Bi2Sb2O3 (R-3m)

This crystal was derived from Bi2Sb2S3 (R-3m; itself a constructed crystal) by replacing S by O.

We optimised the atoms and lattice with plane-wave rev-vdW-DF2 in VASP, keeping the symmetry. For comparison we relaxed it with r2SCAN+D3(BJ) (VASP).

Computing times, on virtual CPUs of a shared Intel Xeon server
Method | k-points | One run
rev-vdW-DF2 (VASP) | 11×11×11 | 2.3 min on 4 CPUs
r2SCAN+D3(BJ) (VASP) | 11×11×11 | 4.1 min on 8 CPUs
HSE06+D3(BJ) (VASP) | 6×6×6 | 73 min on 16 CPUs
One run is the wall time to compute the 7-atom cell from scratch, at fixed geometry with those k-points, plus any analysis of its bands, orbitals and charges, which differs between methods.

A machine-learned potential finds that this structure, once disturbed, distorts and gains at least 47 meV per atom. The density of states is a broadened average over interpolated bands, and can be 20% or more from the value at the Fermi level itself.

data_Bi2Sb2O3
_symmetry_space_group_name_H-M 'R-3m'
_symmetry_Int_Tables_number 166
_cell_length_a 3.757
_cell_length_b 3.757
_cell_length_c 35.499
_cell_angle_alpha 90
_cell_angle_beta 90
_cell_angle_gamma 120
loop_
_atom_site_label
_atom_site_fract_x
_atom_site_fract_y
_atom_site_fract_z
O1 0 0 0
O2 0 0 0.4006
Sb1 0 0 0.1407
Bi1 0 0 0.2908

Property | rev-vdW-DF2 | r2SCAN+D3(BJ)
Formation energy (eV/atom) | −0.752 | −0.690
Volume per atom (Å³) | 20.67 | 20.74
Density of states at E_F (states/eV per atom) | 0.16 | 0.13

It has no band gap in rev-vdW-DF2, and the states at the Fermi level are mainly Sb p and Bi p.